Relaxed point defects in Hf3N2 (R-3m)

Each is one defect in a periodic cell, named by the atoms that it adds and removes. Nearby atoms may have rearranged, and its site needn't be the most stable one. Unless it was free, the lattice is the bulk crystal's, which may come from another functional.

One Hf vacancy (Hf35N24), relaxed in r2SCAN:
59
Lattice="4.8136 -8.3375 0 1.6045 6.4847 7.7726 -9.6273 -5.5583 0" pbc="T T T"
Hf -4.823 -8.343 0.019
Hf -1.603 -8.339 0
Hf 1.667 -8.336 0.003
Hf -3.21 -5.556 0
Hf 3.239 -5.61 0
Hf -4.814 -2.779 0
Hf -1.572 -2.726 0.003
Hf 1.575 -2.727 0
N -4.815 -11.939 1.329
N -6.415 -9.262 1.272
N -3.205 -9.261 1.277
N -0.005 -9.264 1.271
N -7.934 -6.538 1.329
N -4.809 -6.483 1.277
N -1.603 -6.484 1.271
N 1.614 -6.486 1.264
N -6.431 -3.713 1.268
N -3.212 -3.71 1.271
N 0.003 -3.697 1.264
N -1.693 -0.978 1.328
Hf -8.073 -4.661 2.546
Hf 0.01 -7.415 2.634
Hf -4.823 -4.631 2.641
Hf -1.603 -4.621 2.634
Hf 1.608 -4.63 2.622
Hf -6.422 -1.861 2.641
Hf 0 -1.811 2.569
Hf -1.569 0.906 2.569
Hf -4.812 -10.168 2.659
Hf -6.398 -7.421 2.659
Hf -3.2 -7.406 2.658
Hf -3.223 -1.861 2.654
Hf 0.013 -5.551 5.118
Hf 3.213 -5.55 5.131
Hf -1.606 -2.79 5.138
Hf 1.614 -2.78 5.131
Hf -3.219 0.004 5.138
Hf -0.009 -0.005 5.114
Hf 3.189 0.01 5.113
Hf 1.603 2.756 5.113
Hf -1.64 -8.317 5.204
Hf -3.209 -5.6 5.204
Hf -4.817 -2.781 5.15
Hf 4.864 -2.75 5.226
N -1.516 -6.433 6.444
N 4.725 -0.873 6.444
N 1.606 4.528 6.444
N -3.212 -3.714 6.508
N 0.003 -3.701 6.502
N 3.222 -3.698 6.504
N -4.823 -0.925 6.508
N -1.606 -0.927 6.501
N 1.6 -0.928 6.495
N -0.004 1.85 6.495
N -3.204 1.853 6.502
N 3.206 1.851 6.501
Hf -1.637 -4.685 7.769
Hf -4.876 0.925 7.769
Hf 1.614 0.932 7.754

One N vacancy (Hf36N23), relaxed in r2SCAN:
59
Lattice="4.8136 -8.3375 0 1.6045 6.4847 7.7726 -9.6273 -5.5583 0" pbc="T T T"
Hf -3.215 -11.114 0.008
Hf -4.804 -8.332 0.004
Hf 1.595 -8.332 0.008
Hf -6.419 -5.565 0.008
Hf 3.209 -5.561 0.004
Hf -4.804 -2.774 0.012
Hf -1.605 -2.79 0.008
Hf 1.602 -2.778 0.004
N -4.812 -12.047 1.271
N -6.422 -9.266 1.274
N -3.218 -9.275 1.281
N 0.008 -9.271 1.282
N -8.025 -6.482 1.271
N -4.828 -6.487 1.281
N 1.623 -6.487 1.281
N -6.418 -3.705 1.271
N -3.211 -3.695 1.282
N 0.008 -3.688 1.281
N -1.6 -0.924 1.272
Hf -4.816 -10.192 2.629
Hf -6.421 -7.412 2.629
Hf -3.238 -7.428 2.639
Hf 0.026 -7.425 2.646
Hf -8.021 -4.631 2.641
Hf -4.806 -4.639 2.611
Hf -1.603 -4.602 2.646
Hf 1.594 -4.638 2.613
Hf -3.207 -1.852 2.631
Hf -6.42 -1.842 2.611
Hf 0.001 -1.845 2.632
Hf -1.598 0.923 2.632
Hf -1.605 -8.338 5.134
Hf -3.21 -5.559 5.134
Hf 3.211 -5.563 5.143
Hf -4.813 -2.779 5.136
Hf -1.603 -2.773 5.139
Hf 1.601 -2.775 5.143
Hf 4.813 -2.78 5.134
Hf -3.203 -0.002 5.139
Hf 3.207 -0.002 5.142
Hf 1.602 2.778 5.142
Hf 0.003 -5.557 5.154
Hf -0.002 -0.001 5.169
N -1.608 -6.487 6.493
N -3.208 -3.707 6.497
N -0.004 -3.7 6.499
N 3.216 -3.702 6.5
N -4.814 -0.925 6.497
N -1.622 -0.936 6.487
N 1.621 -0.933 6.487
N 4.817 -0.928 6.501
N -3.206 1.846 6.499
N 3.202 1.849 6.499
N 0.002 1.87 6.487
N 1.604 4.636 6.501
Hf 0.002 -1.883 7.743
Hf -1.63 0.943 7.743
Hf 1.631 0.941 7.75
Hf -8.022 0.927 7.771
